Relaxed structures from a DFT study of an O vacancy in a stack of monoclinic HfO2(010) between TiN(001) electrodes

They can include metastable forms and reference structures, such as a clean host or a free molecule. Learned potentials proposed many of the starting structures, and made any amorphous part.

A periodic cell (Hf56N60O111Ti60), relaxed in r2SCAN:
287
Lattice="10.59 0 0 3.6134 10.0883 0 0.1023 0.1834 29.9502" pbc="T T T"
N 9.427 0.26 0.046
Ti 3.3 1.389 0.041
N 5.955 5.317 0.049
Ti 3.895 5.806 0.026
N 12.419 6.17 0.025
Ti 10.403 6.606 0.007
Ti 6.266 7.415 0.044
N 10.71 8.68 0.018
N 6.571 9.482 0.033
Ti 7.393 0.639 0.056
Ti 9.756 2.351 0.087
Ti 5.667 3.2 0.084
Ti 12.07 4.146 0.089
Ti 8.026 4.96 0.082
Ti 12.701 8.256 0.148
Ti 8.64 9.101 0.062
Ti 4.489 9.845 0.076
Ti 9.438 0.282 2.147
N 7.386 0.686 2.109
Ti 5.328 1.094 2.131
N 3.276 1.513 2.095
Ti 1.217 1.933 2.095
N 9.753 2.377 2.124
Ti 7.699 2.799 2.069
N 5.642 3.206 2.123
Ti 3.587 3.634 2.078
N 1.527 4.045 2.125
Ti 10.07 4.491 2.115
N 8.007 4.898 2.127
Ti 5.95 5.316 2.132
N 3.895 5.726 2.111
Ti 12.422 6.139 2.145
N 10.373 6.578 2.133
Ti 8.318 6.988 2.125
N 6.271 7.4 2.116
Ti 4.222 7.811 2.08
N 12.741 8.252 2.123
Ti 10.667 8.673 2.15
N 8.627 9.088 2.143
Ti 6.586 9.497 2.135
N 4.519 9.921 2.121
N 9.438 0.263 4.23
Ti 7.388 0.69 4.245
N 5.329 1.105 4.231
Ti 3.274 1.526 4.21
N 1.219 1.94 4.205
Ti 9.748 2.37 4.219
N 7.694 2.788 4.219
Ti 5.64 3.21 4.204
N 3.584 3.619 4.221
Ti 1.526 4.05 4.218
N 10.063 4.469 4.248
Ti 8.01 4.886 4.242
N 5.951 5.301 4.24
Ti 3.899 5.715 4.247
N 4.208 7.82 4.211
Ti 12.739 8.246 4.249
N 6.574 9.504 4.241
Ti 4.514 9.919 4.22
N 12.431 6.146 4.252
Ti 10.371 6.572 4.28
N 8.32 6.987 4.257
Ti 6.263 7.396 4.255
N 10.686 8.674 4.263
Ti 8.639 9.076 4.253
Ti 9.449 0.27 6.324
Ti 5.331 1.119 6.327
N 3.272 1.517 6.322
Ti 1.226 1.951 6.293
N 9.749 2.362 6.324
Ti 7.678 2.793 6.349
Ti 3.582 3.603 6.343
N 1.531 4.04 6.34
N 3.894 5.711 6.346
N 6.261 7.39 6.341
Ti 4.213 7.809 6.329
N 12.745 8.251 6.337
N 4.52 9.922 6.318
N 7.387 0.691 6.353
N 5.631 3.201 6.381
Ti 10.061 4.461 6.399
N 7.999 4.877 6.359
Ti 5.943 5.281 6.352
Ti 12.428 6.139 6.376
N 10.378 6.566 6.361
Ti 8.327 6.973 6.402
Ti 10.674 8.675 6.402
N 8.632 9.094 6.352
Ti 6.581 9.5 6.361
Ti 7.397 0.803 8.418
Ti 3.253 1.529 8.392
N 1.226 1.941 8.364
Ti 9.796 2.297 8.379
Ti 1.553 3.992 8.394
Ti 7.926 4.774 8.412
Ti 3.905 5.699 8.406
Ti 10.425 6.543 8.389
Ti 6.187 7.366 8.384
N 4.21 7.815 8.41
Ti 12.827 8.297 8.376
Ti 8.617 9.197 8.375
Ti 4.514 9.939 8.37
N 9.465 0.263 8.487
N 5.328 1.107 8.457
N 7.676 2.787 8.461
N 3.546 3.594 8.479
N 8.348 6.974 8.549
N 6.573 9.473 8.539
Ti 5.576 3.152 8.588
N 10.053 4.448 8.585
N 5.936 5.277 8.574
N 12.442 6.172 8.566
N 10.672 8.695 8.558
O 3.19 1.352 10.449
O 9.935 2.266 10.486
O 3.851 5.618 10.521
O 6.379 7.334 10.503
O 4.515 9.898 10.462
O 7.712 0.654 10.553
O 5.242 3.338 10.632
O 12.101 4.248 10.603
O 7.976 4.933 10.601
O 12.653 8.359 10.568
O 10.445 6.581 10.699
Hf 8.336 6.918 10.675
O 8.584 8.999 10.737
Hf 10.65 8.962 10.701
Hf 6.426 9.509 10.749
Hf 10.007 4.171 10.758
Hf 12.629 6.313 10.853
Hf 9.703 0.342 11.138
Hf 5.741 5.223 11.242
Hf 3.232 3.088 11.338
O 5.319 6.637 12.62
O 1.711 2.732 12.733
O 9.712 4.194 12.806
O 4.141 4.262 12.839
O 11.005 9.006 12.802
O 6.288 9.33 12.827
O 9.339 1.375 12.919
O 4.196 1.699 12.882
O 6.773 4.252 12.889
O 12.583 6.156 12.863
O 8.528 6.804 12.863
O 3.349 9.083 12.857
Hf 10.735 2.709 13.841
Hf 4.824 8.037 13.773
Hf 5.448 3.002 13.855
Hf 9.911 7.807 13.978
Hf 8.245 5.01 14.106
Hf 3.757 0.265 14.241
Hf 2.885 5.14 14.287
Hf 12.706 9.933 14.269
O 5.578 1.165 14.878
O 9.985 6.104 14.934
O 10.77 1.012 14.974
O 4.477 6.236 15.012
O 8.599 8.822 15.152
O 1.499 3.778 15.252
O 4.21 3.691 15.396
O 6.829 3.744 15.357
O 9.434 3.692 15.368
O 11.256 8.715 15.385
O 5.988 8.84 15.355
O 3.326 8.701 15.474
O 7.29 6.229 15.588
O 8.185 1.114 15.721
O 2.829 1.214 15.689
O 12.574 6.173 15.819
Hf 6.466 0.123 16.378
Hf 10.879 5.087 16.427
Hf 5.582 5.175 16.361
Hf 4.725 10.134 16.461
Hf 8.162 2.854 16.83
Hf 7.319 7.893 16.796
Hf 2.87 2.891 16.864
Hf 12.621 7.875 16.908
O 1.14 1.825 17.508
O 6.43 1.808 17.513
O 5.631 6.872 17.513
O 10.869 6.828 17.55
O 8.753 9.273 17.784
O 9.59 4.23 17.892
O 4.307 4.271 17.887
O 1.657 4.249 17.969
O 6.942 4.256 17.985
O 3.465 9.296 17.953
O 6.128 9.304 17.965
O 11.396 9.296 17.997
O 3.796 1.823 18.332
O 8.236 6.84 18.312
O 9.048 1.805 18.372
O 2.956 6.845 18.39
Hf 5.543 2.886 19.002
Hf 10.806 2.857 19.008
Hf 4.699 7.897 19.025
Hf 9.957 7.902 18.987
Hf 2.959 5.095 19.445
Hf 8.238 5.095 19.437
Hf 7.4 10.166 19.418
Hf 12.678 10.161 19.452
O 5.554 1.13 20.1
O 10.823 1.116 20.069
O 4.691 6.155 20.108
O 9.963 6.17 20.118
O 1.519 3.715 20.466
O 6.838 3.689 20.521
O 5.966 8.789 20.456
O 8.608 8.79 20.536
O 11.246 8.774 20.492
O 4.181 3.721 20.581
O 9.45 3.704 20.561
O 3.323 8.771 20.58
O 2.886 1.126 20.922
O 12.629 6.143 20.941
O 7.301 6.168 20.891
O 8.222 1.104 21.048
Hf 1.13 0.134 21.574
Hf 5.611 5.118 21.605
Hf 10.874 5.093 21.58
Hf 10.045 10.195 21.61
Hf 2.872 2.835 22.049
Hf 7.324 7.886 21.986
Hf 12.618 7.865 21.988
Hf 8.197 2.84 22.128
O 1.079 1.851 22.679
O 5.587 6.867 22.701
O 6.458 1.778 22.838
O 10.909 6.788 22.753
O 9.588 4.247 23.023
O 1.736 4.242 23.109
O 6.932 4.24 23.137
O 4.308 4.28 23.1
O 11.434 9.225 23.101
O 6.139 9.323 23.051
O 8.743 9.336 23.082
O 3.456 9.379 23.066
O 8.275 6.845 23.429
O 3.714 1.844 23.626
O 2.942 6.965 23.585
O 9.139 1.792 23.849
Hf 9.932 7.913 24.172
Hf 4.746 8.078 24.184
Hf 5.466 2.934 24.293
Hf 10.904 3.057 24.292
Hf 3.022 5.215 24.546
Hf 12.716 9.984 24.541
Hf 8.199 5.123 24.628
Hf 7.329 10.079 24.604
O 5.247 1.261 25.516
O 11.896 4.802 25.474
O 4.706 6.517 25.487
O 11.091 9.19 25.538
O 6.857 3.836 25.645
O 9.444 3.825 25.646
O 9.639 6.38 25.572
O 8.538 8.709 25.59
O 5.869 9.08 25.58
O 0.982 1.836 25.652
O 4.192 3.983 25.727
O 3.298 8.82 25.698
Hf 5.973 5.428 26.833
Hf 9.814 10.14 26.755
Hf 10.564 4.898 27.075
Hf 8.445 7.25 27.234
Hf 4.515 8.113 27.333
O 7.601 1.097 27.629
Hf 1.186 1.843 27.664
Hf 7.882 3.073 27.668
O 8.11 5.171 27.74
O 6.388 7.337 27.721
O 3.212 1.839 27.786
Hf 3.701 3.781 27.821
O 4.094 5.937 27.835
O 9.936 2.868 27.898
O 5.801 3.577 27.921
O 1.658 4.074 27.896
O 10.363 6.706 27.915
O 4.515 10.006 27.925
O 8.731 9.137 28.006
N 4.28 8.007 29.711
N 7.816 2.991 29.799
N 5.441 1.276 29.944
N 1.307 2.081 29.895
N 3.683 3.809 29.912
N 10.166 4.688 29.947
N 8.411 7.179 29.898

A periodic cell (Hf56N60O111Ti60, net moment 1 μB), relaxed in r2SCAN:
287
Lattice="10.59 0 0 3.6134 10.0883 0 0.1023 0.1834 29.9502" pbc="T T T"
Ti 7.39 0.652 0.035
N 5.331 1.081 0.023
Ti 3.303 1.375 0.035
N 5.96 5.3 0.03
Ti 3.898 5.797 0.011
N 12.423 6.153 0.021
Ti 10.404 6.583 -0.001
Ti 6.276 7.402 0.031
N 10.714 8.666 0.036
Ti 8.651 9.09 0.045
N 6.578 9.47 0.023
N 9.427 0.243 0.051
Ti 9.725 2.35 0.073
Ti 5.706 3.175 0.062
Ti 1.484 4.121 0.076
Ti 8.031 4.912 0.051
Ti 4.488 9.831 0.07
Ti 12.702 8.246 0.151
Ti 9.434 0.274 2.144
N 7.387 0.675 2.116
Ti 5.33 1.08 2.137
N 3.277 1.5 2.088
Ti 1.218 1.921 2.091
N 9.754 2.365 2.115
Ti 7.703 2.784 2.097
N 5.647 3.192 2.108
Ti 3.589 3.622 2.07
N 1.53 4.03 2.115
Ti 10.073 4.475 2.108
N 8.011 4.881 2.108
Ti 5.956 5.301 2.116
N 3.9 5.713 2.101
Ti 12.425 6.121 2.138
N 10.377 6.563 2.125
Ti 8.322 6.976 2.114
N 6.275 7.385 2.106
Ti 4.227 7.797 2.081
N 12.743 8.239 2.122
N 8.63 9.073 2.135
Ti 6.59 9.482 2.128
N 4.519 9.908 2.115
Ti 10.667 8.66 2.154
N 9.439 0.252 4.228
Ti 7.391 0.677 4.248
N 5.33 1.093 4.231
Ti 3.273 1.515 4.207
N 1.22 1.928 4.199
Ti 9.753 2.357 4.214
N 7.696 2.777 4.222
Ti 5.641 3.202 4.196
N 3.587 3.607 4.213
Ti 1.53 4.037 4.212
N 10.065 4.457 4.243
Ti 8.012 4.877 4.237
N 5.955 5.288 4.23
Ti 3.903 5.702 4.239
N 12.434 6.133 4.246
N 8.323 6.974 4.249
Ti 6.266 7.381 4.244
N 4.211 7.807 4.207
Ti 12.741 8.235 4.245
N 6.576 9.491 4.235
Ti 4.516 9.907 4.214
Ti 10.373 6.558 4.275
N 10.688 8.661 4.262
Ti 8.64 9.061 4.251
Ti 9.452 0.259 6.323
Ti 5.331 1.111 6.323
N 3.273 1.506 6.319
Ti 1.23 1.941 6.287
N 9.751 2.352 6.322
Ti 7.678 2.784 6.34
Ti 3.585 3.592 6.336
N 1.534 4.029 6.335
Ti 5.946 5.269 6.348
N 3.897 5.701 6.34
N 6.264 7.378 6.335
Ti 4.215 7.798 6.322
N 12.748 8.239 6.334
N 8.634 9.084 6.349
N 4.522 9.911 6.313
N 7.389 0.68 6.356
N 5.633 3.191 6.377
Ti 10.064 4.45 6.395
N 8.001 4.867 6.355
Ti 12.431 6.128 6.369
N 10.381 6.554 6.356
Ti 8.329 6.963 6.397
Ti 10.676 8.662 6.396
Ti 6.582 9.488 6.355
Ti 7.398 0.794 8.417
Ti 3.255 1.521 8.389
N 1.228 1.931 8.362
Ti 9.8 2.287 8.377
Ti 1.557 3.982 8.39
Ti 7.929 4.766 8.409
Ti 3.907 5.69 8.402
Ti 10.426 6.534 8.385
Ti 6.19 7.355 8.38
N 4.212 7.806 8.402
Ti 12.829 8.288 8.373
Ti 8.618 9.183 8.372
Ti 4.515 9.929 8.367
N 9.467 0.254 8.481
N 5.33 1.097 8.454
N 7.677 2.777 8.454
N 3.549 3.585 8.467
N 8.35 6.964 8.545
N 6.575 9.462 8.535
Ti 5.576 3.146 8.597
N 10.055 4.439 8.583
N 5.938 5.267 8.564
N 12.443 6.163 8.56
N 10.673 8.686 8.555
O 3.196 1.338 10.445
O 7.717 0.644 10.549
O 9.935 2.257 10.482
O 3.853 5.626 10.508
O 6.381 7.322 10.501
O 4.514 9.889 10.459
O 5.236 3.34 10.627
O 12.105 4.239 10.604
O 7.979 4.924 10.597
O 12.654 8.351 10.567
O 10.446 6.574 10.692
Hf 8.339 6.907 10.678
O 8.585 8.989 10.727
Hf 10.651 8.954 10.703
Hf 10.009 4.16 10.761
Hf 6.424 9.497 10.751
Hf 12.63 6.305 10.856
Hf 9.705 0.337 11.148
Hf 5.73 5.226 11.249
Hf 3.226 3.066 11.356
O 5.293 6.648 12.614
O 1.692 2.695 12.72
O 9.708 4.196 12.805
O 4.129 4.264 12.838
O 10.998 9.005 12.798
O 6.29 9.332 12.826
O 9.331 1.38 12.921
O 4.193 1.705 12.883
O 6.764 4.266 12.892
O 12.579 6.157 12.86
O 8.525 6.809 12.861
O 3.345 9.096 12.86
Hf 10.73 2.715 13.848
Hf 4.819 8.048 13.779
Hf 5.443 3.013 13.864
Hf 9.903 7.817 13.984
Hf 8.241 5.017 14.114
Hf 3.749 0.273 14.248
Hf 2.888 5.161 14.298
Hf 12.699 9.946 14.279
O 5.568 1.177 14.883
O 9.981 6.113 14.933
O 10.758 1.024 14.983
O 4.48 6.252 15.015
O 1.497 3.794 15.242
O 8.591 8.833 15.153
O 4.207 3.708 15.399
O 9.431 3.704 15.373
O 6.826 3.755 15.354
O 11.248 8.729 15.386
O 5.984 8.857 15.356
O 3.321 8.711 15.475
O 7.289 6.242 15.589
O 8.176 1.127 15.719
O 2.82 1.232 15.688
O 12.569 6.19 15.82
Hf 6.46 0.136 16.385
Hf 10.877 5.101 16.433
Hf 5.584 5.185 16.371
Hf 4.722 10.148 16.47
Hf 8.161 2.867 16.837
Hf 7.315 7.905 16.804
Hf 2.867 2.906 16.872
Hf 12.616 7.891 16.915
O 1.139 1.839 17.515
O 6.429 1.822 17.517
O 5.626 6.886 17.515
O 10.862 6.843 17.551
O 8.748 9.285 17.784
O 9.588 4.246 17.898
O 4.303 4.287 17.89
O 1.654 4.266 17.969
O 6.942 4.274 17.974
O 3.461 9.311 17.953
O 6.123 9.316 17.968
O 11.39 9.31 18.002
O 3.792 1.836 18.328
O 8.231 6.854 18.316
O 9.052 1.818 18.367
O 2.951 6.861 18.392
Hf 5.538 2.902 19.006
Hf 10.803 2.874 19.017
Hf 4.692 7.912 19.032
Hf 9.951 7.917 18.995
Hf 8.231 5.108 19.445
Hf 7.393 10.183 19.425
Hf 2.952 5.119 19.459
Hf 12.669 10.177 19.459
O 5.538 1.146 20.101
O 10.809 1.138 20.085
O 4.688 6.17 20.109
O 9.958 6.187 20.122
O 1.519 3.74 20.468
O 6.826 3.718 20.499
O 5.955 8.803 20.464
O 8.6 8.804 20.538
O 11.239 8.786 20.504
O 4.177 3.737 20.581
O 9.452 3.723 20.573
O 3.314 8.787 20.58
O 2.879 1.139 20.919
O 7.297 6.186 20.895
O 8.189 1.125 21.018
O 12.632 6.177 20.953
Hf 1.116 0.141 21.586
Hf 5.61 5.127 21.608
Hf 10.881 5.124 21.585
Hf 10.034 10.207 21.614
Hf 7.311 7.904 21.993
Hf 12.614 7.912 22.02
Hf 2.881 2.843 22.051
Hf 8.214 2.842 22.135
O 1.109 1.863 22.683
O 5.578 6.877 22.706
O 6.452 1.79 22.833
O 10.914 6.815 22.76
O 9.597 4.306 23.043
O 1.738 4.249 23.109
O 6.934 4.246 23.126
O 4.309 4.281 23.108
O 6.124 9.334 23.066
O 8.726 9.342 23.087
O 11.405 9.27 23.128
O 3.444 9.401 23.069
O 8.259 6.854 23.433
O 3.721 1.839 23.62
O 2.943 6.963 23.59
O 9.19 1.823 23.699
Hf 9.925 7.916 24.175
Hf 4.716 8.095 24.173
Hf 5.461 2.914 24.286
Hf 10.886 3.042 24.253
Hf 3.009 5.213 24.549
Hf 8.187 5.138 24.609
Hf 12.654 10.036 24.625
Hf 7.323 10.074 24.624
O 5.215 1.255 25.526
O 11.869 4.802 25.468
O 4.713 6.541 25.512
O 0.972 1.845 25.643
O 6.838 3.864 25.627
O 9.626 6.359 25.577
O 8.529 8.705 25.593
O 11.106 9.049 25.582
O 5.851 9.071 25.601
O 9.385 3.782 25.67
O 4.174 3.979 25.726
O 3.283 8.835 25.7
Hf 9.889 10.152 26.713
Hf 5.995 5.427 26.876
Hf 10.558 4.879 27.067
Hf 8.469 7.25 27.241
Hf 4.535 8.112 27.28
Hf 7.923 2.988 27.385
Hf 1.185 1.825 27.647
O 8.116 5.108 27.738
O 6.411 7.343 27.734
O 3.209 1.817 27.789
Hf 3.718 3.751 27.803
O 4.108 5.924 27.842
O 7.466 1.079 27.896
O 9.917 2.825 27.892
O 5.83 3.538 27.895
O 1.661 4.051 27.885
O 10.38 6.678 27.918
O 4.515 9.99 27.927
O 8.81 9.144 27.991
N 4.284 7.994 29.726
N 7.82 2.983 29.813
N 1.303 2.068 29.888
N 3.694 3.792 29.899
N 10.172 4.667 29.936
N 8.418 7.16 29.876

A periodic cell (Hf56N60O111Ti60), relaxed in r2SCAN:
287
Lattice="10.59 0 0 3.6134 10.0883 0 0.1023 0.1834 29.9502" pbc="T T T"
Ti 7.389 0.659 0.034
N 5.323 1.081 0.041
Ti 3.299 1.378 0.024
Ti 8.032 4.895 0.025
N 5.963 5.299 0.012
Ti 3.895 5.8 -0.001
N 12.424 6.151 0.022
Ti 6.284 7.404 0.021
Ti 8.657 9.094 0.011
N 6.582 9.472 0.019
N 9.423 0.238 0.058
Ti 9.706 2.356 0.067
Ti 5.711 3.169 0.052
Ti 1.483 4.109 0.065
N 10.717 8.66 0.058
Ti 4.483 9.831 0.067
Ti 12.701 8.243 0.159
Ti 9.431 0.273 2.147
N 7.383 0.673 2.127
Ti 5.326 1.077 2.143
N 3.273 1.5 2.083
Ti 1.216 1.92 2.09
N 9.751 2.363 2.114
Ti 7.701 2.783 2.117
N 5.645 3.191 2.104
Ti 3.587 3.622 2.066
N 1.529 4.026 2.11
Ti 10.071 4.472 2.108
N 8.011 4.88 2.1
Ti 5.958 5.298 2.106
N 3.901 5.711 2.095
Ti 12.425 6.115 2.138
N 10.376 6.559 2.123
Ti 8.321 6.976 2.11
N 6.275 7.383 2.1
Ti 4.229 7.794 2.089
N 12.742 8.236 2.127
N 8.629 9.071 2.127
Ti 6.591 9.479 2.125
N 4.517 9.906 2.113
Ti 10.663 8.654 2.16
N 9.438 0.25 4.231
N 5.328 1.091 4.234
Ti 3.271 1.513 4.207
N 1.219 1.926 4.197
Ti 9.752 2.355 4.216
N 7.695 2.776 4.229
Ti 5.638 3.202 4.195
N 3.586 3.605 4.21
Ti 1.53 4.034 4.21
N 10.064 4.455 4.242
Ti 8.01 4.876 4.241
N 5.954 5.286 4.226
Ti 3.904 5.7 4.236
N 12.434 6.13 4.244
N 8.322 6.971 4.245
Ti 6.266 7.378 4.238
N 4.211 7.805 4.208
Ti 12.74 8.234 4.245
N 6.576 9.489 4.232
Ti 4.516 9.906 4.211
Ti 7.388 0.675 4.255
Ti 10.371 6.554 4.274
N 10.686 8.659 4.263
Ti 8.637 9.059 4.256
Ti 9.452 0.257 6.324
Ti 5.327 1.111 6.322
N 3.272 1.504 6.318
Ti 1.229 1.94 6.286
N 9.75 2.35 6.323
Ti 7.676 2.783 6.336
Ti 3.585 3.591 6.332
N 1.533 4.027 6.334
Ti 5.945 5.267 6.348
N 3.896 5.699 6.338
N 6.264 7.376 6.333
Ti 4.215 7.797 6.318
N 12.747 8.237 6.334
N 4.522 9.91 6.312
N 7.388 0.678 6.361
N 5.631 3.19 6.377
Ti 10.064 4.448 6.392
N 8 4.865 6.355
Ti 12.43 6.125 6.366
N 10.38 6.552 6.356
Ti 8.328 6.96 6.394
Ti 10.675 8.659 6.392
N 8.632 9.082 6.35
Ti 6.58 9.486 6.352
Ti 7.396 0.793 8.418
Ti 3.254 1.52 8.388
N 1.228 1.929 8.361
Ti 9.801 2.284 8.378
Ti 1.556 3.98 8.389
Ti 7.93 4.765 8.409
Ti 3.906 5.69 8.4
Ti 10.423 6.534 8.383
Ti 6.192 7.353 8.379
N 4.212 7.804 8.399
Ti 12.827 8.287 8.373
Ti 8.617 9.176 8.37
Ti 4.515 9.927 8.367
N 9.466 0.252 8.478
N 5.33 1.096 8.453
N 7.675 2.776 8.453
N 3.549 3.584 8.463
N 8.35 6.962 8.544
N 6.574 9.46 8.532
Ti 5.573 3.147 8.606
N 10.055 4.437 8.582
N 5.937 5.266 8.559
N 12.442 6.161 8.555
N 10.672 8.684 8.553
O 3.2 1.332 10.441
O 7.718 0.642 10.546
O 9.933 2.255 10.478
O 3.853 5.636 10.5
O 6.382 7.319 10.498
O 4.513 9.889 10.456
O 5.232 3.341 10.62
O 12.106 4.238 10.601
O 7.981 4.922 10.592
O 12.653 8.349 10.562
O 10.445 6.574 10.684
Hf 8.338 6.903 10.689
O 8.584 8.986 10.716
Hf 10.65 8.952 10.707
Hf 10.01 4.156 10.765
Hf 6.422 9.495 10.755
Hf 12.63 6.304 10.86
Hf 9.705 0.335 11.154
Hf 5.722 5.229 11.257
Hf 3.221 3.055 11.366
O 5.285 6.656 12.611
O 1.684 2.684 12.712
O 9.707 4.198 12.801
O 4.128 4.268 12.829
O 10.992 9 12.789
O 6.29 9.335 12.822
O 9.328 1.385 12.919
O 4.19 1.709 12.88
O 6.761 4.27 12.887
O 12.579 6.158 12.857
O 8.525 6.813 12.852
O 3.344 9.102 12.857
Hf 4.814 8.055 13.784
Hf 10.729 2.718 13.852
Hf 5.442 3.017 13.866
Hf 9.902 7.82 13.988
Hf 8.238 5.018 14.119
Hf 3.748 0.276 14.25
Hf 2.891 5.169 14.301
Hf 12.7 9.954 14.285
O 5.567 1.179 14.877
O 9.98 6.112 14.926
O 10.757 1.028 14.983
O 4.481 6.258 15.014
O 8.59 8.836 15.15
O 1.496 3.801 15.232
O 6.827 3.759 15.347
O 5.985 8.864 15.35
O 4.206 3.715 15.392
O 9.43 3.707 15.369
O 11.248 8.735 15.379
O 3.322 8.714 15.469
O 7.291 6.247 15.582
O 8.176 1.132 15.714
O 2.819 1.239 15.682
O 12.568 6.198 15.813
Hf 6.461 0.141 16.387
Hf 10.879 5.106 16.435
Hf 5.586 5.188 16.374
Hf 4.724 10.152 16.474
Hf 8.164 2.872 16.84
Hf 7.316 7.909 16.805
Hf 2.868 2.911 16.874
Hf 12.617 7.896 16.917
O 1.141 1.844 17.513
O 6.431 1.828 17.51
O 5.627 6.89 17.511
O 10.862 6.85 17.544
O 8.748 9.289 17.776
O 4.304 4.291 17.884
O 9.59 4.251 17.893
O 3.461 9.313 17.946
O 1.656 4.273 17.961
O 6.945 4.282 17.961
O 6.123 9.319 17.962
O 11.39 9.315 17.995
O 3.792 1.839 18.319
O 8.231 6.859 18.31
O 9.056 1.821 18.357
O 2.952 6.862 18.385
Hf 5.539 2.908 19.004
Hf 10.804 2.881 19.018
Hf 4.69 7.912 19.035
Hf 9.951 7.924 18.996
Hf 8.23 5.114 19.444
Hf 7.391 10.189 19.423
Hf 2.954 5.125 19.465
Hf 12.667 10.182 19.459
O 5.534 1.148 20.089
O 10.803 1.146 20.084
O 4.692 6.17 20.107
O 9.96 6.193 20.115
O 1.522 3.749 20.459
O 6.828 3.725 20.48
O 5.952 8.806 20.46
O 8.597 8.807 20.529
O 11.238 8.79 20.5
O 4.181 3.739 20.577
O 9.456 3.731 20.565
O 3.311 8.791 20.567
O 2.876 1.141 20.906
O 7.299 6.191 20.891
O 8.179 1.133 20.999
O 12.639 6.191 20.951
Hf 1.11 0.144 21.587
Hf 5.615 5.118 21.616
Hf 10.891 5.135 21.579
Hf 10.03 10.213 21.612
Hf 7.305 7.91 21.986
Hf 12.617 7.931 22.029
Hf 2.9 2.837 22.053
Hf 8.224 2.847 22.127
O 1.125 1.866 22.679
O 5.578 6.871 22.705
O 6.446 1.798 22.813
O 10.921 6.827 22.753
O 9.614 4.329 23.037
O 1.752 4.25 23.096
O 6.961 4.247 23.101
O 4.33 4.268 23.119
O 6.106 9.328 23.064
O 8.719 9.344 23.08
O 11.398 9.293 23.127
O 3.434 9.398 23.053
O 8.254 6.866 23.427
O 3.733 1.816 23.592
O 9.216 1.832 23.645
O 2.946 6.953 23.587
Hf 10.887 3.046 24.232
Hf 9.93 7.917 24.167
Hf 4.695 8.091 24.156
Hf 5.479 2.87 24.314
Hf 3.003 5.194 24.544
Hf 8.175 5.159 24.593
Hf 7.313 10.062 24.625
Hf 12.607 10.084 24.655
O 11.848 4.781 25.455
O 4.729 6.546 25.525
O 5.104 1.255 25.558
O 0.955 1.839 25.636
O 9.355 3.771 25.641
O 6.782 3.97 25.604
O 9.633 6.359 25.576
O 8.538 8.716 25.588
O 11.117 8.986 25.574
O 5.837 9.053 25.608
O 4.116 3.94 25.722
O 3.274 8.855 25.692
Hf 9.945 10.201 26.637
Hf 6.035 5.452 26.931
Hf 10.524 4.866 27.054
Hf 7.91 2.895 27.225
Hf 8.496 7.276 27.234
Hf 4.553 8.129 27.225
Hf 1.166 1.828 27.629
O 8.135 5.094 27.733
O 3.191 1.818 27.815
Hf 3.718 3.745 27.776
O 4.119 5.929 27.849
O 6.433 7.38 27.754
O 9.883 2.8 27.878
O 5.838 3.517 27.884
O 1.646 4.043 27.88
O 10.394 6.661 27.924
O 4.51 9.989 27.933
O 7.414 1.076 27.982
O 8.892 9.162 27.99
N 4.285 7.995 29.754
N 1.293 2.067 29.89
N 7.812 2.976 29.883
N 3.693 3.793 29.891
N 10.17 4.657 29.936
Ti 10.504 6.757 29.939
N 8.424 7.158 29.876
